Relaxed structures from a DFT study of these cases:
- bis(2,4-dimethylpentadienyl)ruthenium adsorbed on amorphous Ta2O5 with 4.7 OH per nm²
- the reaction O-H* + Ru(dmpd)2 → O-Ru(dmpd)* + Hdmpd (Ru(dmpd)2 = bis(2,4-dimethylpentadienyl)ruthenium) on amorphous Ta2O5 with 4.7 OH per nm²

They can include metastable forms and reference structures, such as a clean host or a free molecule. Learned potentials proposed many of the starting structures, and made any amorphous part.

A slab (C14H34O66RuTa24), relaxed in r2SCAN+rVV10 with the first 49 atoms held:
139
Lattice="11.1278 0 0 -0.443 11.4116 0 0 0 35" pbc="T T F"
H 3.724 9.519 6
H 2.882 7.387 6.176
O 2.842 9.295 6.318
O 2.924 6.495 6.567
H 0.595 9.244 6.573
H 1.854 0.684 7.546
O 0.745 9.534 7.479
H 6.773 5.905 7.679
O 9.882 7.999 7.74
O 7.698 6.181 7.752
O 4.599 10.292 7.785
O 2.536 0.328 8.125
O 4.84 5.154 8.054
Ta 2.679 9.712 8.248
Ta 3.183 6.081 8.387
O 7.596 0.341 8.471
O 9.711 10.951 8.577
H 5.228 4.592 8.747
O 1.61 5.16 8.701
O 10.525 2.332 8.774
O 10.202 5.142 8.752
Ta 9.133 6.652 8.841
O 3.209 7.957 8.753
Ta 5.841 0.005 9.033
O 1.934 2.64 8.963
Ta 10.502 9.309 9.037
O 4.866 1.625 9.154
Ta 9.224 1.087 9.33
Ta 0.372 3.85 9.551
O 7.918 2.576 9.663
O 1.227 9.526 9.707
Ta 3.028 1.444 9.814
O 8.508 8.423 9.819
O 3.427 10.754 9.916
O -0.254 7.551 10.128
O 3.652 5.792 10.381
O 8.093 5.994 10.474
O 5.946 4.169 10.618
O 5.814 10.594 10.649
Ta 7.89 4.029 10.814
O 9.86 3.814 10.904
O 9.649 0.663 11.041
O 5.704 8.032 10.97
O 10.435 9.963 11.014
O 1.763 1.004 11.234
O 3.557 2.826 11.165
O 1.224 3.877 11.188
Ta 7.494 7.897 11.373
O 2.809 8.551 11.393
Ta 4.324 4.611 11.552
Ta 0.81 8.417 11.551
Ta 4.372 9.522 11.614
Ta -0.193 11.404 12.205
O 1.214 6.757 12.416
O 7.718 9.415 12.451
O 3.741 11.198 12.543
O -0.051 2.037 12.558
O 8.011 3.508 12.589
Ta 1.947 2.716 12.718
O 10.196 8.108 12.722
O 0.997 9.975 12.722
O 5.371 5.504 12.894
Ta 10.036 3.595 12.977
O 2.919 4.6 12.953
O 9.962 5.434 12.984
O 7.689 6.83 12.999
O 4.838 9.011 13.342
O 1.622 0.871 13.726
O 3.556 2.295 13.716
O 9.745 11.11 13.705
O 0.788 3.921 13.846
Ta 1.755 5.837 14.039
Ta 3.464 0.377 14.12
Ta 9.658 7.012 14.085
Ta 8.245 10.141 14.139
O 3.06 7.189 14.2
O 6.777 11.313 14.228
Ta 6.484 5.96 14.326
O 9.393 3.2 14.774
O 0.15 6.659 14.926
O 8.661 8.475 14.977
O 2.899 10.067 15.039
O 8.332 5.692 15.14
Ta 4.006 8.535 15.133
O 6.282 4.313 15.302
O 5.663 7.252 15.273
O 4.909 0.761 15.419
O 2.358 5.307 15.807
Ta 8.02 3.805 15.897
Ta 6.599 0.335 16.044
H 2.701 1.935 15.962
O 5.453 9.687 16.118
O 7.371 2.044 16.244
O 8.071 10.752 16.152
H 1.182 0.972 16.274
H 3.967 3.128 16.361
H 2.148 4.591 16.429
H 6.125 9.07 16.433
C 2.123 1.349 16.661
H 0.078 3.7 16.706
H 2.996 6.891 16.741
O 3.356 7.8 16.772
H 10.221 1.574 16.877
H 8.417 10.26 16.9
C 3.924 3.403 17.407
H 4.245 4.427 17.572
O 8.457 4.299 17.656
H 2.221 9.924 17.714
C 2.695 0.645 17.753
C 0.359 3.76 17.757
H 0.633 10.649 17.861
O 6.521 0.087 17.965
C 10.187 1.566 17.967
H 9.356 4.266 18.021
H 0.359 4.771 18.146
C 1.669 10.742 18.188
H 10.461 0.569 18.315
H 9.147 1.74 18.259
H 5.663 10.722 18.346
C 4.322 2.482 18.424
Ru 2.123 2.667 18.415
C 3.774 1.179 18.518
C -0.048 2.627 18.556
H 6.3 2.733 19.134
H 1.717 10.606 19.27
H 4.08 0.595 19.383
C 5.282 2.917 19.494
H 1.469 5.061 19.592
H 5.196 3.986 19.688
C 0.459 2.383 19.86
C 2.1 4.247 19.917
H 0.146 1.45 20.322
H 3.042 4.578 20.346
H 5.156 2.367 20.427
C 1.552 3.061 20.481
H 2.061 1.342 21.699
C 2.172 2.427 21.696
H 3.232 2.673 21.756
H 1.698 2.82 22.6

A slab (C14H34O66RuTa24), relaxed in r2SCAN+rVV10 with the first 49 atoms held:
139
Lattice="11.1278 0 0 -0.443 11.4116 0 0 0 35" pbc="T T F"
H 3.724 9.519 6
H 2.882 7.387 6.176
O 2.842 9.295 6.318
O 2.924 6.495 6.567
H 0.595 9.244 6.573
H 1.854 0.684 7.546
O 0.745 9.534 7.479
H 6.773 5.905 7.679
O 9.882 7.999 7.74
O 7.698 6.181 7.752
O 4.599 10.292 7.785
O 2.536 0.328 8.125
O 4.84 5.154 8.054
Ta 2.679 9.712 8.248
Ta 3.183 6.081 8.387
O 7.596 0.341 8.471
O 9.711 10.951 8.577
H 5.228 4.592 8.747
O 1.61 5.16 8.701
O 10.525 2.332 8.774
O 10.202 5.142 8.752
Ta 9.133 6.652 8.841
O 3.209 7.957 8.753
Ta 5.841 0.005 9.033
O 1.934 2.64 8.963
Ta 10.502 9.309 9.037
O 4.866 1.625 9.154
Ta 9.224 1.087 9.33
Ta 0.372 3.85 9.551
O 7.918 2.576 9.663
O 1.227 9.526 9.707
Ta 3.028 1.444 9.814
O 8.508 8.423 9.819
O 3.427 10.754 9.916
O -0.254 7.551 10.128
O 3.652 5.792 10.381
O 8.093 5.994 10.474
O 5.946 4.169 10.618
O 5.814 10.594 10.649
Ta 7.89 4.029 10.814
O 9.86 3.814 10.904
O 9.649 0.663 11.041
O 5.704 8.032 10.97
O 10.435 9.963 11.014
O 1.763 1.004 11.234
O 3.557 2.826 11.165
O 1.224 3.877 11.188
Ta 7.494 7.897 11.373
O 2.809 8.551 11.393
Ta 0.819 8.42 11.544
Ta 4.325 4.611 11.551
Ta 4.377 9.521 11.612
Ta -0.21 11.399 12.217
O 1.232 6.731 12.375
O 7.71 9.396 12.466
O 3.762 11.212 12.524
O -0.047 2.025 12.557
O 8.006 3.517 12.587
Ta 1.947 2.713 12.715
O 10.246 8.092 12.745
O 0.99 9.977 12.729
O 5.384 5.503 12.892
Ta 10.044 3.592 12.968
O 2.923 4.604 12.954
O 9.96 5.435 13.005
O 7.721 6.823 13.004
O 4.837 9.01 13.34
O 3.552 2.303 13.718
O 9.659 11.115 13.659
O 1.627 0.871 13.752
O 0.78 3.922 13.818
Ta 1.736 5.846 14.013
Ta 3.475 0.379 14.098
Ta 9.666 7.016 14.098
O 2.998 7.253 14.181
Ta 8.172 10.16 14.178
O 6.631 11.247 14.236
Ta 6.505 5.956 14.319
O 9.391 3.161 14.742
O 0.174 6.624 14.953
O 8.657 8.479 14.958
O 2.9 10.081 15.029
Ta 3.999 8.539 15.127
O 8.345 5.682 15.176
O 5.66 7.249 15.237
O 6.29 4.303 15.288
O 4.829 0.804 15.472
O 2.471 5.185 15.728
H -0.036 10.862 15.723
H 3.219 4.582 15.783
Ta 8.03 3.765 15.878
H 10.543 0.923 16.029
Ta 6.533 0.338 16.078
O 7.984 10.785 16.148
O 5.412 9.691 16.169
O 7.37 2.039 16.277
C 0.152 0.229 16.426
H 1.707 2.756 16.373
H 0.632 9.334 16.426
H 6.086 9.111 16.545
H 3.041 6.836 16.724
O 3.403 7.74 16.756
H 8.647 10.663 16.871
C 1.18 0.86 17.197
C 1.224 2.36 17.272
H 0.217 2.781 17.278
C 0.711 9.277 17.502
O 8.64 4.233 17.606
H 8.968 5.102 17.852
H 0.637 8.259 17.877
C 2.1 0.114 17.974
O 6.309 0.168 17.982
H 1.772 2.728 18.141
H 8.764 8.749 18.179
C 1.606 10.119 18.214
H 5.462 10.828 18.42
Ru 10.687 10.877 18.448
H 2.781 0.688 18.599
C 8.895 9.67 18.747
H 9.853 2.031 18.796
H 7.985 10.252 18.824
H 3.404 9.192 18.857
H 8.709 0.654 19.045
C 9.726 1.007 19.136
C 2.478 9.565 19.305
H 10.396 7.537 19.45
H 2.004 8.706 19.781
C 9.747 9.535 19.899
H 2.717 10.309 20.067
C 10.561 0.612 20.217
H 0.557 2.438 20.232
C 10.216 8.169 20.32
C 10.228 10.657 20.619
C 0.311 1.62 20.909
H 9.435 7.686 20.916
H -0.002 8.204 20.92
H 1.238 1.179 21.28
H -0.194 10.446 21.419
H 10.904 2.053 21.76

A slab (C14H34O66RuTa24), relaxed in r2SCAN+rVV10 with the first 49 atoms held:
139
Lattice="11.1278 0 0 -0.443 11.4116 0 0 0 35" pbc="T T F"
H 3.724 9.519 6
H 2.882 7.387 6.176
O 2.842 9.295 6.318
O 2.924 6.495 6.567
H 0.595 9.244 6.573
H 1.854 0.684 7.546
O 0.745 9.534 7.479
H 6.773 5.905 7.679
O 9.882 7.999 7.74
O 7.698 6.181 7.752
O 4.599 10.292 7.785
O 2.536 0.328 8.125
O 4.84 5.154 8.054
Ta 2.679 9.712 8.248
Ta 3.183 6.081 8.387
O 7.596 0.341 8.471
O 9.711 10.951 8.577
H 5.228 4.592 8.747
O 1.61 5.16 8.701
O 10.525 2.332 8.774
O 10.202 5.142 8.752
Ta 9.133 6.652 8.841
O 3.209 7.957 8.753
Ta 5.841 0.005 9.033
O 1.934 2.64 8.963
Ta 10.502 9.309 9.037
O 4.866 1.625 9.154
Ta 9.224 1.087 9.33
Ta 0.372 3.85 9.551
O 7.918 2.576 9.663
O 1.227 9.526 9.707
Ta 3.028 1.444 9.814
O 8.508 8.423 9.819
O 3.427 10.754 9.916
O -0.254 7.551 10.128
O 3.652 5.792 10.381
O 8.093 5.994 10.474
O 5.946 4.169 10.618
O 5.814 10.594 10.649
Ta 7.89 4.029 10.814
O 9.86 3.814 10.904
O 9.649 0.663 11.041
O 5.704 8.032 10.97
O 10.435 9.963 11.014
O 1.763 1.004 11.234
O 3.557 2.826 11.165
O 1.224 3.877 11.188
Ta 7.494 7.897 11.373
O 2.809 8.551 11.393
Ta 0.811 8.427 11.543
Ta 4.329 4.607 11.553
Ta 4.374 9.523 11.607
Ta -0.206 11.404 12.218
O 1.213 6.751 12.376
O 7.707 9.412 12.462
O 3.75 11.219 12.507
O -0.045 2.032 12.558
O 8.012 3.51 12.582
Ta 1.946 2.722 12.719
O 10.206 8.103 12.717
O 0.991 9.982 12.73
O 2.912 4.604 12.933
O 5.39 5.435 12.937
Ta 10.048 3.604 12.955
O 9.961 5.441 12.976
O 7.683 6.825 13.008
O 4.844 9.035 13.334
O 3.559 2.303 13.693
O 9.71 11.104 13.708
O 1.62 0.875 13.754
O 0.789 3.931 13.846
Ta 1.761 5.856 13.999
Ta 3.466 0.389 14.08
Ta 9.662 7.015 14.085
O 3.055 7.216 14.147
Ta 8.203 10.146 14.153
O 6.737 11.326 14.241
Ta 6.495 5.937 14.363
O 9.388 3.167 14.723
O 0.167 6.655 14.911
O 8.67 8.48 14.97
O 2.908 10.09 15.012
Ta 3.996 8.543 15.12
O 8.366 5.68 15.158
O 5.664 7.269 15.251
O 4.849 0.818 15.428
O 6.325 4.348 15.432
O 2.468 5.335 15.752
H 0.365 10.037 15.805
Ta 8.103 3.781 15.921
Ta 6.534 0.364 16.05
O 5.393 9.713 16.132
O 7.408 2.029 16.244
H 10.8 2.079 16.236
O 7.93 10.654 16.19
H 2.095 4.611 16.275
H 6.081 9.119 16.453
H 2.995 6.87 16.693
O 3.323 7.793 16.733
H 0.495 3.572 16.85
C 0.876 0.435 16.934
H 9.882 0.671 16.896
C 10.818 1.214 16.882
H 8.292 10.137 16.915
C 0.4 10.347 16.855
H 4.181 3.327 16.976
C 2.131 1.102 17.103
H 3.013 0.473 17.193
H 1.274 9.874 17.305
H 10.629 9.96 17.34
C 2.308 2.464 17.482
C 1.213 3.396 17.641
O 8.838 4.134 17.608
C 3.698 2.897 17.861
O 6.282 0.194 17.958
H 9.536 3.628 18.062
H 4.32 2.07 18.207
H 1.474 4.297 18.192
H 5.448 10.84 18.385
H 3.672 3.675 18.625
Ru 0.735 1.617 18.754
H 8.644 0.109 18.874
H 9.286 10.133 19.191
H 9.135 2.251 19.562
C 8.872 11.059 19.599
H 2.532 10.566 19.866
C 10.386 0.612 20.031
C 10.11 2.02 19.988
H 3.839 0.693 20.058
H 0.199 10.413 20.218
C 0.534 0.077 20.343
C 3.047 0.064 20.465
C 1.745 0.819 20.509
H 8.259 10.792 20.466
C 1.722 2.234 20.618
H 2.689 2.726 20.563
H 10.363 2.666 20.816
H 1.015 2.733 21.263
H 2.903 11.194 21.479

A slab (C14H34O66RuTa24), relaxed in r2SCAN+rVV10 with the first 49 atoms held:
139
Lattice="11.1278 0 0 -0.443 11.4116 0 0 0 35" pbc="T T F"
H 3.724 9.519 6
H 2.882 7.387 6.176
O 2.842 9.295 6.318
O 2.924 6.495 6.567
H 0.595 9.244 6.573
H 1.854 0.684 7.546
O 0.745 9.534 7.479
H 6.773 5.905 7.679
O 9.882 7.999 7.74
O 7.698 6.181 7.752
O 4.599 10.292 7.785
O 2.536 0.328 8.125
O 4.84 5.154 8.054
Ta 2.679 9.712 8.248
Ta 3.183 6.081 8.387
O 7.596 0.341 8.471
O 9.711 10.951 8.577
H 5.228 4.592 8.747
O 1.61 5.16 8.701
O 10.525 2.332 8.774
O 10.202 5.142 8.752
Ta 9.133 6.652 8.841
O 3.209 7.957 8.753
Ta 5.841 0.005 9.033
O 1.934 2.64 8.963
Ta 10.502 9.309 9.037
O 4.866 1.625 9.154
Ta 9.224 1.087 9.33
Ta 0.372 3.85 9.551
O 7.918 2.576 9.663
O 1.227 9.526 9.707
Ta 3.028 1.444 9.814
O 8.508 8.423 9.819
O 3.427 10.754 9.916
O -0.254 7.551 10.128
O 3.652 5.792 10.381
O 8.093 5.994 10.474
O 5.946 4.169 10.618
O 5.814 10.594 10.649
Ta 7.89 4.029 10.814
O 9.86 3.814 10.904
O 9.649 0.663 11.041
O 5.704 8.032 10.97
O 10.435 9.963 11.014
O 1.763 1.004 11.234
O 3.557 2.826 11.165
O 1.224 3.877 11.188
Ta 7.494 7.897 11.373
O 2.809 8.551 11.393
Ta 0.81 8.43 11.545
Ta 4.327 4.612 11.552
Ta 4.38 9.51 11.615
Ta -0.216 11.405 12.218
O 1.222 6.763 12.409
O 7.693 9.401 12.466
O 3.758 11.188 12.532
O -0.04 2.032 12.557
O 8.012 3.516 12.588
Ta 1.956 2.708 12.717
O 10.203 8.094 12.706
O 0.978 9.977 12.739
O 5.375 5.515 12.886
Ta 10.046 3.595 12.97
O 2.926 4.588 12.957
O 9.971 5.431 13.003
O 7.707 6.815 12.996
O 4.829 8.979 13.342
O 3.562 2.265 13.693
O 9.646 11.126 13.654
O 1.615 0.864 13.76
O 0.797 3.917 13.847
Ta 1.749 5.839 14.013
Ta 3.457 0.349 14.1
Ta 9.654 7.029 14.083
O 3.089 7.132 14.214
Ta 8.161 10.165 14.173
O 6.611 11.243 14.239
Ta 6.501 5.949 14.318
O 9.4 3.154 14.746
O 0.154 6.679 14.917
O 8.652 8.494 14.956
O 2.905 10.031 15.013
Ta 4.025 8.508 15.145
O 8.342 5.679 15.166
O 6.299 4.283 15.258
O 5.699 7.25 15.267
O 4.799 0.778 15.486
H 0.009 10.702 15.724
O 2.314 5.295 15.837
Ta 8.028 3.76 15.868
H 10.666 0.823 15.973
Ta 6.518 0.34 16.076
O 7.982 10.8 16.142
O 5.416 9.676 16.175
O 7.357 2.035 16.27
H 2.079 2.518 16.325
H 1.795 4.662 16.34
C 0.24 0.109 16.396
H 6.111 9.104 16.525
H 0.625 9.182 16.498
H 3.005 6.822 16.718
O 3.39 7.722 16.758
H 8.64 10.666 16.863
H 0.46 2.689 17
C 1.299 0.716 17.146
C 1.432 2.216 17.158
O 8.637 4.237 17.596
C 0.69 9.164 17.576
H 8.816 5.137 17.879
O 6.307 0.158 17.98
H 0.561 8.167 17.989
C 1.738 11.377 17.963
H 1.881 2.594 18.078
H 8.71 8.823 18.241
C 1.62 9.988 18.262
H 5.485 10.803 18.414
Ru -0.389 10.857 18.449
H 2.885 0.537 18.563
H 10.042 2.087 18.695
C 8.884 9.755 18.777
H 8.004 10.385 18.829
H 8.823 0.783 18.979
H 3.369 9.009 18.956
C 9.858 1.083 19.067
C 2.458 9.439 19.383
H 10.264 7.574 19.57
H 1.939 8.625 19.889
C 9.72 9.618 19.94
H 0.744 2.454 20.145
H 2.725 10.202 20.116
C 10.662 0.683 20.17
C 10.113 8.247 20.415
C 10.255 10.739 20.622
C 0.453 1.668 20.842
H 9.305 7.827 21.022
H -0.108 8.256 21.02
H 1.354 1.193 21.234
H -0.184 10.521 21.434
H -0.067 2.151 21.674

A slab (C14H34O66RuTa24), relaxed in r2SCAN+rVV10 with the first 49 atoms held:
139
Lattice="11.1278 0 0 -0.443 11.4116 0 0 0 35" pbc="T T F"
H 3.724 9.519 6
H 2.882 7.387 6.176
O 2.842 9.295 6.318
O 2.924 6.495 6.567
H 0.595 9.244 6.573
H 1.854 0.684 7.546
O 0.745 9.534 7.479
H 6.773 5.905 7.679
O 9.882 7.999 7.74
O 7.698 6.181 7.752
O 4.599 10.292 7.785
O 2.536 0.328 8.125
O 4.84 5.154 8.054
Ta 2.679 9.712 8.248
Ta 3.183 6.081 8.387
O 7.596 0.341 8.471
O 9.711 10.951 8.577
H 5.228 4.592 8.747
O 1.61 5.16 8.701
O 10.525 2.332 8.774
O 10.202 5.142 8.752
Ta 9.133 6.652 8.841
O 3.209 7.957 8.753
Ta 5.841 0.005 9.033
O 1.934 2.64 8.963
Ta 10.502 9.309 9.037
O 4.866 1.625 9.154
Ta 9.224 1.087 9.33
Ta 0.372 3.85 9.551
O 7.918 2.576 9.663
O 1.227 9.526 9.707
Ta 3.028 1.444 9.814
O 8.508 8.423 9.819
O 3.427 10.754 9.916
O -0.254 7.551 10.128
O 3.652 5.792 10.381
O 8.093 5.994 10.474
O 5.946 4.169 10.618
O 5.814 10.594 10.649
Ta 7.89 4.029 10.814
O 9.86 3.814 10.904
O 9.649 0.663 11.041
O 5.704 8.032 10.97
O 10.435 9.963 11.014
O 1.763 1.004 11.234
O 3.557 2.826 11.165
O 1.224 3.877 11.188
Ta 7.494 7.897 11.373
O 2.809 8.551 11.393
Ta 0.81 8.432 11.544
Ta 4.328 4.613 11.552
Ta 4.38 9.51 11.615
Ta -0.219 11.409 12.216
O 1.224 6.765 12.41
O 7.698 9.403 12.461
O 3.75 11.188 12.527
O -0.044 2.035 12.552
O 8.012 3.516 12.591
Ta 1.954 2.708 12.715
O 10.206 8.095 12.709
O 0.98 9.981 12.736
O 5.374 5.524 12.885
Ta 10.044 3.596 12.974
O 2.929 4.585 12.96
O 9.969 5.433 13.001
O 7.706 6.819 12.999
O 4.825 8.984 13.344
O 3.554 2.257 13.692
O 9.646 11.127 13.654
O 1.601 0.865 13.755
O 0.797 3.92 13.845
Ta 1.751 5.839 14.011
Ta 3.439 0.338 14.093
Ta 9.656 7.028 14.083
O 3.101 7.125 14.211
Ta 8.164 10.16 14.17
O 6.599 11.22 14.23
Ta 6.492 5.959 14.322
O 9.412 3.157 14.754
O 0.158 6.681 14.912
O 8.653 8.494 14.955
O 2.892 10.023 15.008
Ta 4.019 8.507 15.149
O 8.34 5.674 15.16
O 6.278 4.307 15.271
O 5.699 7.268 15.272
O 4.779 0.769 15.48
H 0 10.686 15.746
O 2.301 5.307 15.845
H 10.704 0.844 15.932
Ta 8.021 3.776 15.856
Ta 6.503 0.34 16.05
O 7.982 10.81 16.135
O 7.334 2.041 16.19
H 2.241 2.503 16.211
O 5.399 9.686 16.195
C 0.271 0.136 16.375
H 1.733 4.735 16.366
H 6.095 9.112 16.539
H 0.578 9.188 16.587
H 2.979 6.827 16.712
H 0.588 2.73 16.768
O 3.367 7.727 16.756
H 8.637 10.7 16.858
C 1.537 2.245 17.012
C 1.365 0.75 17.067
O 8.554 4.186 17.622
C 0.675 9.228 17.662
C 2.245 0.014 17.899
H 1.939 2.659 17.939
O 6.334 0.214 17.969
H 0.522 8.264 18.138
H 8.57 3.552 18.347
C 1.65 10.058 18.275
H 8.669 9.054 18.387
H 5.559 10.855 18.434
H 2.983 0.593 18.45
Ru -0.326 11.004 18.463
H 10.285 2.276 18.59
C 8.902 10.001 18.871
H 8.061 10.683 18.897
H 8.967 1.066 18.95
C 10.019 1.312 19.022
H 3.384 9.052 18.966
C 2.505 9.542 19.397
H 10.122 7.779 19.74
H 0.978 2.634 20.033
H 1.974 8.78 19.969
C 9.749 9.876 20.023
C 10.816 0.92 20.137
H 2.828 10.335 20.075
C 10.092 8.509 20.549
C 10.347 10.998 20.648
C 0.659 1.888 20.76
H -0.084 8.489 21.08
H 1.542 1.387 21.159
H 9.311 8.185 21.243
H -0.091 10.783 21.461
H 0.173 2.426 21.581

A slab (C14H34O66RuTa24), relaxed in r2SCAN+rVV10 with the first 49 atoms held:
139
Lattice="11.1278 0 0 -0.443 11.4116 0 0 0 35" pbc="T T F"
H 3.724 9.519 6
H 2.882 7.387 6.176
O 2.842 9.295 6.318
O 2.924 6.495 6.567
H 0.595 9.244 6.573
H 1.854 0.684 7.546
O 0.745 9.534 7.479
H 6.773 5.905 7.679
O 9.882 7.999 7.74
O 7.698 6.181 7.752
O 4.599 10.292 7.785
O 2.536 0.328 8.125
O 4.84 5.154 8.054
Ta 2.679 9.712 8.248
Ta 3.183 6.081 8.387
O 7.596 0.341 8.471
O 9.711 10.951 8.577
H 5.228 4.592 8.747
O 1.61 5.16 8.701
O 10.525 2.332 8.774
O 10.202 5.142 8.752
Ta 9.133 6.652 8.841
O 3.209 7.957 8.753
Ta 5.841 0.005 9.033
O 1.934 2.64 8.963
Ta 10.502 9.309 9.037
O 4.866 1.625 9.154
Ta 9.224 1.087 9.33
Ta 0.372 3.85 9.551
O 7.918 2.576 9.663
O 1.227 9.526 9.707
Ta 3.028 1.444 9.814
O 8.508 8.423 9.819
O 3.427 10.754 9.916
O -0.254 7.551 10.128
O 3.652 5.792 10.381
O 8.093 5.994 10.474
O 5.946 4.169 10.618
O 5.814 10.594 10.649
Ta 7.89 4.029 10.814
O 9.86 3.814 10.904
O 9.649 0.663 11.041
O 5.704 8.032 10.97
O 10.435 9.963 11.014
O 1.763 1.004 11.234
O 3.557 2.826 11.165
O 1.224 3.877 11.188
Ta 7.494 7.897 11.373
O 2.809 8.551 11.393
Ta 0.811 8.432 11.544
Ta 4.328 4.614 11.552
Ta 4.38 9.509 11.615
Ta -0.219 11.409 12.216
O 1.225 6.765 12.41
O 7.699 9.403 12.46
O 3.75 11.187 12.527
O -0.044 2.035 12.552
O 8.012 3.517 12.591
Ta 1.954 2.708 12.714
O 10.207 8.095 12.709
O 0.981 9.981 12.736
O 5.373 5.525 12.884
Ta 10.045 3.597 12.974
O 2.929 4.585 12.96
O 9.97 5.433 13.001
O 7.706 6.819 12.998
O 4.825 8.984 13.344
O 3.554 2.256 13.691
O 9.647 11.127 13.653
O 1.601 0.865 13.755
O 0.797 3.92 13.845
Ta 1.752 5.838 14.012
Ta 3.439 0.338 14.092
Ta 9.657 7.028 14.084
O 3.1 7.125 14.213
Ta 8.164 10.16 14.169
O 6.599 11.22 14.229
Ta 6.492 5.96 14.322
O 9.412 3.157 14.754
O 0.158 6.681 14.913
O 8.653 8.495 14.955
O 2.892 10.024 15.009
Ta 4.02 8.507 15.149
O 8.34 5.675 15.159
O 6.277 4.307 15.27
O 5.7 7.269 15.272
O 4.779 0.769 15.479
H 0.01 10.671 15.742
O 2.303 5.303 15.843
H 10.717 0.831 15.925
Ta 8.021 3.777 15.854
Ta 6.503 0.34 16.049
O 7.983 10.812 16.133
O 7.335 2.042 16.189
H 2.24 2.482 16.207
O 5.399 9.686 16.195
C 0.278 0.12 16.371
H 1.743 4.719 16.361
H 6.095 9.112 16.54
H 0.579 9.171 16.588
H 2.982 6.829 16.716
H 0.596 2.715 16.785
O 3.369 7.729 16.758
H 8.638 10.697 16.856
C 1.546 2.226 17.017
C 1.369 0.732 17.072
O 8.55 4.188 17.622
C 0.666 9.211 17.664
H 1.961 2.637 17.939
C 1.796 11.405 17.912
O 6.335 0.214 17.968
H 0.506 8.246 18.137
H 8.563 3.554 18.346
C 1.638 10.038 18.286
H 8.665 9.033 18.377
H 5.555 10.856 18.43
H 2.973 0.57 18.471
Ru -0.337 10.989 18.458
H 10.268 2.258 18.563
H 8.95 1.049 18.923
C 8.89 9.983 18.858
H 8.046 10.662 18.878
C 10 1.297 18.999
H 3.365 9.033 18.993
C 2.48 9.518 19.416
H 10.127 7.772 19.747
H 0.96 2.62 20.009
H 1.944 8.752 19.977
C 9.731 9.866 20.018
C 10.792 0.913 20.122
H 2.793 10.308 20.102
C 10.072 8.503 20.553
C 10.321 10.994 20.64
C 0.63 1.886 20.744
H -0.117 8.492 21.108
H 1.506 1.388 21.161
H 9.276 8.174 21.229
H -0.121 10.784 21.458
H 0.136 2.437 21.55

A slab (C7H22O66RuTa24), relaxed in r2SCAN+rVV10 with the first 49 atoms held:
120
Lattice="11.1278 0 0 -0.443 11.4116 0 0 0 35" pbc="T T F"
H 3.724 9.519 6
H 2.882 7.387 6.176
O 2.842 9.295 6.318
O 2.924 6.495 6.567
H 0.595 9.244 6.573
H 1.854 0.684 7.546
O 0.745 9.534 7.479
H 6.773 5.905 7.679
O 9.882 7.999 7.74
O 7.698 6.181 7.752
O 4.599 10.291 7.785
O 2.536 0.328 8.125
O 4.84 5.154 8.054
Ta 2.679 9.712 8.248
Ta 3.183 6.081 8.387
O 7.596 0.341 8.471
O 9.711 10.951 8.577
H 5.228 4.593 8.747
O 1.61 5.16 8.701
O 10.525 2.332 8.774
O 10.202 5.142 8.752
Ta 9.133 6.652 8.841
O 3.209 7.957 8.753
Ta 5.841 0.005 9.033
O 1.934 2.64 8.963
Ta 10.502 9.309 9.037
O 4.866 1.625 9.154
Ta 9.224 1.087 9.33
Ta 0.371 3.85 9.551
O 7.918 2.576 9.663
O 1.227 9.525 9.707
Ta 3.028 1.444 9.814
O 8.508 8.423 9.819
O 3.427 10.754 9.916
O -0.254 7.551 10.129
O 3.652 5.793 10.381
O 8.093 5.995 10.474
O 5.946 4.169 10.618
O 5.814 10.594 10.649
Ta 7.89 4.029 10.814
O 9.86 3.814 10.904
O 9.649 0.663 11.041
O 5.704 8.032 10.97
O 10.435 9.963 11.014
O 1.763 1.004 11.234
O 3.557 2.826 11.165
O 1.224 3.877 11.188
Ta 7.494 7.897 11.373
O 2.809 8.551 11.393
Ta 4.331 4.615 11.55
Ta 0.824 8.449 11.526
Ta 4.388 9.506 11.637
Ta -0.21 11.41 12.218
O 1.215 6.733 12.34
O 7.708 9.409 12.468
O 3.751 11.213 12.517
O -0.044 2.03 12.557
O 8.015 3.517 12.587
Ta 1.956 2.704 12.716
O 10.231 8.101 12.725
O 1.001 9.988 12.72
O 2.927 4.587 12.947
O 5.376 5.536 12.875
Ta 10.048 3.597 12.972
O 9.976 5.436 13.01
O 7.715 6.831 13.001
O 4.818 8.999 13.346
O 3.539 2.273 13.726
O 9.7 11.109 13.693
O 1.607 0.859 13.765
O 0.801 3.913 13.845
Ta 1.733 5.867 13.939
Ta 3.45 0.334 14.093
Ta 9.667 7.033 14.092
O 3.043 7.143 14.199
Ta 8.191 10.167 14.16
O 6.716 11.334 14.246
Ta 6.495 5.969 14.315
O 9.398 3.174 14.747
O 0.178 6.679 14.912
O 8.662 8.498 14.973
O 2.877 10.057 15.049
O 6.298 4.281 15.211
O 8.335 5.698 15.17
Ta 3.965 8.497 15.229
O 5.66 7.243 15.273
O 4.814 0.777 15.465
O 2.358 5.141 15.774
Ta 8.015 3.771 15.861
H 2.13 4.212 15.894
Ta 6.518 0.349 16.07
O 5.448 9.699 16.109
O 8 10.767 16.175
O 7.351 2.049 16.278
H 6.13 9.103 16.439
H 4.353 3.323 16.762
O 3.362 7.729 16.757
H 8.403 10.326 16.926
H 2.175 2.564 17.173
Ru 3.418 5.825 17.49
C 4.386 3.958 17.647
O 8.555 4.268 17.605
H 8.859 5.147 17.845
O 6.331 0.147 17.97
H 5.38 4.041 18.069
C 2.093 2.979 18.182
H 1.108 3.436 18.298
H 5.47 10.817 18.412
C 3.215 3.944 18.458
H 5.303 7.417 18.737
C 4.956 6.388 18.82
H 2.153 2.127 18.865
H 5.757 5.661 18.883
C 2.96 5.015 19.371
C 3.723 6.229 19.513
H 3.349 8.326 19.714
H 1.961 5.036 19.802
H 1.969 7.315 20.158
C 3.057 7.392 20.195
H 3.36 7.444 21.245
